Relaxed structures: Fm-3m SrO(100) on F-43m BAs(110)

6 cells of SrO(100) on 5 of BAs(110), with [01-3] along [1-11]; the film is strained by +3.8% and −2.1% in the plane and −0.2% along its normal. The learned potential PET-MAD placed the film on the substrate, for up to three pairs of terminations. DFT then relaxed up to 6 Å on each side of the interface, with the rest of the substrate held and the rest of the film rigid, and the same atoms of each slab alone.

The interface (70 As, 70 B, 42 O and 42 Sr atoms), relaxed in r2SCAN+rVV10:
224
Lattice="-6.7606 4.7805 0 -3.3803 -9.5609 0 0 0 53.76" pbc="T T F"
As -3.384 -8.444 6.506
As -6.764 -3.664 6.506
As -3.384 -3.664 6.506
As -6.764 1.116 6.506
As -3.384 1.116 6.506
B -5.073 -7.442 7.033
B -8.454 -2.662 7.033
B -5.073 -2.662 7.033
B -1.693 -2.662 7.033
B -5.073 2.119 7.033
As -8.451 -5.95 8.348
As -5.071 -5.95 8.348
B -6.762 -4.785 8.332
B -3.381 -4.785 8.332
As -8.451 -1.169 8.348
As -5.071 -1.169 8.348
As -1.69 -1.169 8.348
B -6.762 -0.005 8.332
B -3.381 -0.005 8.332
B -0.001 -0.005 8.332
As -3.378 -8.373 10.034
As -6.758 -3.592 10.034
As -3.378 -3.592 10.034
As -6.758 1.188 10.034
As -3.378 1.188 10.034
B -5.068 -7.178 10.05
B -8.448 -2.397 10.05
B -5.068 -2.397 10.05
B -1.688 -2.397 10.05
B -5.068 2.383 10.05
As -5.07 -5.976 11.726
B -6.761 -4.781 11.726
B -3.38 -4.781 11.726
As -8.451 -1.195 11.726
As -5.07 -1.195 11.726
As -1.69 -1.195 11.726
B -6.761 0 11.726
B -3.38 0 11.726
B 0 0 11.726
As -5.07 3.585 11.726
As -3.38 -8.366 13.416
B -5.07 -7.171 13.416
As -6.761 -3.585 13.416
As -3.38 -3.585 13.416
B -8.451 -2.39 13.416
B -5.07 -2.39 13.416
B -1.69 -2.39 13.416
As -6.761 1.195 13.416
As -3.38 1.195 13.416
B -5.07 2.39 13.416
As -5.07 -5.976 15.106
B -6.761 -4.781 15.106
B -3.38 -4.781 15.106
As -8.451 -1.195 15.106
As -5.07 -1.195 15.106
As -1.69 -1.195 15.106
B -6.761 0 15.106
B -3.38 0 15.106
B 0 0 15.106
As -5.07 3.585 15.106
As -3.38 -8.366 16.796
B -5.07 -7.171 16.796
As -6.761 -3.585 16.796
As -3.38 -3.585 16.796
B -8.451 -2.39 16.796
B -5.07 -2.39 16.796
B -1.69 -2.39 16.796
As -6.761 1.195 16.796
As -3.38 1.195 16.796
B -5.07 2.39 16.796
As -5.07 -5.976 18.486
B -6.761 -4.781 18.486
B -3.38 -4.781 18.486
As -8.451 -1.195 18.486
As -5.07 -1.195 18.486
As -1.69 -1.195 18.486
B -6.761 0 18.486
B -3.38 0 18.486
B 0 0 18.486
As -5.07 3.585 18.486
As -3.38 -8.366 20.177
B -5.07 -7.171 20.177
As -6.761 -3.585 20.177
As -3.38 -3.585 20.177
B -8.451 -2.39 20.177
B -5.07 -2.39 20.177
B -1.69 -2.39 20.177
As -6.761 1.195 20.177
As -3.38 1.195 20.177
B -5.07 2.39 20.177
As -5.07 -5.976 21.867
B -6.761 -4.781 21.867
B -3.38 -4.781 21.867
As -8.451 -1.195 21.867
As -5.07 -1.195 21.867
As -1.69 -1.195 21.867
B -6.761 0 21.867
B -3.38 0 21.867
B 0 0 21.867
As -5.07 3.585 21.867
As -3.38 -8.366 23.557
B -5.07 -7.171 23.557
As -6.761 -3.585 23.557
As -3.38 -3.585 23.557
B -8.451 -2.39 23.557
B -5.07 -2.39 23.557
B -1.69 -2.39 23.557
As -6.761 1.195 23.557
As -3.38 1.195 23.557
B -5.07 2.39 23.557
B -6.76 -4.792 25.232
B -3.38 -4.79 25.233
B -6.759 -0.012 25.234
B -3.381 -0.009 25.24
As -5.072 3.583 25.248
B -6.761 4.77 25.233
As -5.068 -5.983 25.253
As -8.451 -1.201 25.254
As -5.07 -1.204 25.256
As -1.691 -1.203 25.257
As -3.378 -8.354 26.939
B -5.068 -7.179 26.939
As -6.767 -3.578 26.942
As -3.38 -3.573 26.943
B -8.455 -2.402 26.936
B -5.075 -2.402 26.944
B -1.687 -2.404 26.945
As -6.755 1.213 26.938
As -3.383 1.225 26.937
B -5.07 2.398 26.933
B -6.775 -5.08 28.266
B -3.376 -5.074 28.263
B -6.758 -0.278 28.27
B -3.384 -0.251 28.278
B -6.752 4.493 28.262
As -5.073 -6.066 28.769
As -8.44 -1.296 28.775
As -5.066 -1.274 28.769
As -1.697 -1.273 28.752
As -5.079 3.469 28.816
Sr -5.949 -6.836 31.895
Sr -2.58 -5.246 31.932
Sr -7.661 -3.619 31.881
Sr -4.255 -2.069 31.896
Sr -0.886 -0.466 31.932
O -3.424 0.339 31.945
Sr -5.962 1.15 31.884
O -3.423 -7.651 32.005
O -5.122 -4.439 31.96
O -1.728 -2.877 32.02
O -6.805 -1.225 31.997
O -5.122 3.558 32.001
O -5.958 -6.834 34.427
O -2.586 -5.242 34.436
Sr -5.122 -4.44 34.446
O -7.642 -3.636 34.418
O -4.269 -2.05 34.43
O -0.898 -0.458 34.436
Sr -3.429 0.339 34.444
O -5.944 1.14 34.418
Sr -3.423 -7.631 34.46
Sr -1.73 -2.852 34.463
Sr -6.795 -1.25 34.451
Sr -5.105 3.531 34.452
O -3.423 -7.627 37.01
Sr -5.958 -6.831 37.01
Sr -2.578 -5.237 37.01
O -5.113 -4.44 37.01
Sr -7.648 -3.644 37.01
O -1.732 -2.847 37.01
Sr -4.268 -2.05 37.01
O -6.803 -1.253 37.01
Sr -0.887 -0.457 37.01
O -3.423 0.34 37.01
Sr -5.958 1.137 37.01
O -5.113 3.527 37.01
Sr -3.423 -7.627 39.58
O -5.958 -6.831 39.58
O -2.578 -5.237 39.58
Sr -5.113 -4.44 39.58
O -7.648 -3.644 39.58
Sr -1.732 -2.847 39.58
O -4.268 -2.05 39.58
Sr -6.803 -1.253 39.58
O -0.887 -0.457 39.58
Sr -3.423 0.34 39.58
O -5.958 1.137 39.58
Sr -5.113 3.527 39.58
O -3.423 -7.627 42.149
Sr -5.958 -6.831 42.149
Sr -2.578 -5.237 42.149
O -5.113 -4.44 42.149
Sr -7.648 -3.644 42.149
O -1.732 -2.847 42.149
Sr -4.268 -2.05 42.149
O -6.803 -1.253 42.149
Sr -0.887 -0.457 42.149
O -3.423 0.34 42.149
Sr -5.958 1.137 42.149
O -5.113 3.527 42.149
Sr -3.421 -7.629 44.719
O -5.964 -6.83 44.721
O -2.584 -5.236 44.721
Sr -5.111 -4.442 44.719
O -7.654 -3.643 44.721
Sr -1.731 -2.848 44.719
O -4.274 -2.049 44.721
Sr -6.801 -1.255 44.719
O -0.893 -0.456 44.721
Sr -3.421 0.339 44.719
O -5.964 1.138 44.721
Sr -5.111 3.526 44.719
O -3.423 -7.633 47.19
O -5.113 -4.446 47.19
O -1.733 -2.853 47.19
O -6.803 -1.259 47.19
O -3.423 0.334 47.19
O -5.113 3.521 47.19
Sr -5.96 -6.833 47.256
Sr -2.579 -5.24 47.256
Sr -7.65 -3.646 47.256
Sr -4.27 -2.053 47.256
Sr -0.889 -0.459 47.256
Sr -5.96 1.134 47.256

The strained slab of Fm-3m SrO(100) alone (42 O and 42 Sr atoms), relaxed in r2SCAN+rVV10:
84
Lattice="-6.7606 4.7805 0 -3.3803 -9.5609 0 0 0 28.8" pbc="T T F"
Sr -5.954 -6.834 6.736
Sr -2.573 -5.24 6.736
Sr -7.644 -3.647 6.736
Sr -4.263 -2.053 6.736
Sr -0.883 -0.46 6.736
Sr -5.954 1.134 6.736
O -3.417 -7.632 6.793
O -5.107 -4.445 6.793
O -1.727 -2.851 6.793
O -6.797 -1.258 6.793
O -3.417 0.336 6.793
O -5.107 3.523 6.793
O -5.954 -6.833 9.244
O -2.573 -5.239 9.244
O -7.644 -3.646 9.244
O -4.263 -2.053 9.244
O -0.883 -0.459 9.244
O -5.954 1.134 9.244
Sr -3.418 -7.63 9.271
Sr -5.108 -4.443 9.271
Sr -1.728 -2.85 9.271
Sr -6.798 -1.256 9.271
Sr -3.418 0.337 9.271
Sr -5.108 3.525 9.271
O -3.417 -7.629 11.831
Sr -5.952 -6.832 11.831
Sr -2.572 -5.239 11.831
O -5.107 -4.442 11.831
Sr -7.642 -3.645 11.831
O -1.727 -2.849 11.831
Sr -4.262 -2.052 11.831
O -6.797 -1.255 11.831
Sr -0.882 -0.458 11.831
O -3.417 0.338 11.831
Sr -5.952 1.135 11.831
O -5.107 3.525 11.831
Sr -3.417 -7.629 14.4
O -5.952 -6.832 14.4
O -2.572 -5.239 14.4
Sr -5.107 -4.442 14.4
O -7.642 -3.645 14.4
Sr -1.727 -2.849 14.4
O -4.262 -2.052 14.4
Sr -6.797 -1.255 14.4
O -0.882 -0.458 14.4
Sr -3.417 0.338 14.4
O -5.952 1.135 14.4
Sr -5.107 3.525 14.4
O -3.417 -7.629 16.97
Sr -5.952 -6.832 16.97
Sr -2.572 -5.239 16.97
O -5.107 -4.442 16.97
Sr -7.642 -3.645 16.97
O -1.727 -2.849 16.97
Sr -4.262 -2.052 16.97
O -6.797 -1.255 16.97
Sr -0.882 -0.458 16.97
O -3.417 0.338 16.97
Sr -5.952 1.135 16.97
O -5.107 3.525 16.97
Sr -3.415 -7.63 19.54
O -5.958 -6.831 19.541
O -2.578 -5.238 19.541
Sr -5.106 -4.443 19.54
O -7.648 -3.644 19.541
Sr -1.725 -2.85 19.54
O -4.268 -2.051 19.541
Sr -6.796 -1.257 19.54
O -0.888 -0.457 19.541
Sr -3.415 0.337 19.54
O -5.958 1.136 19.541
Sr -5.106 3.524 19.54
O -3.417 -7.635 22.011
O -5.107 -4.448 22.011
O -1.727 -2.854 22.011
O -6.798 -1.261 22.011
O -3.417 0.332 22.011
O -5.107 3.519 22.011
Sr -5.954 -6.835 22.077
Sr -2.574 -5.241 22.077
Sr -7.644 -3.648 22.077
Sr -4.264 -2.054 22.077
Sr -0.884 -0.461 22.077
Sr -5.954 1.133 22.077
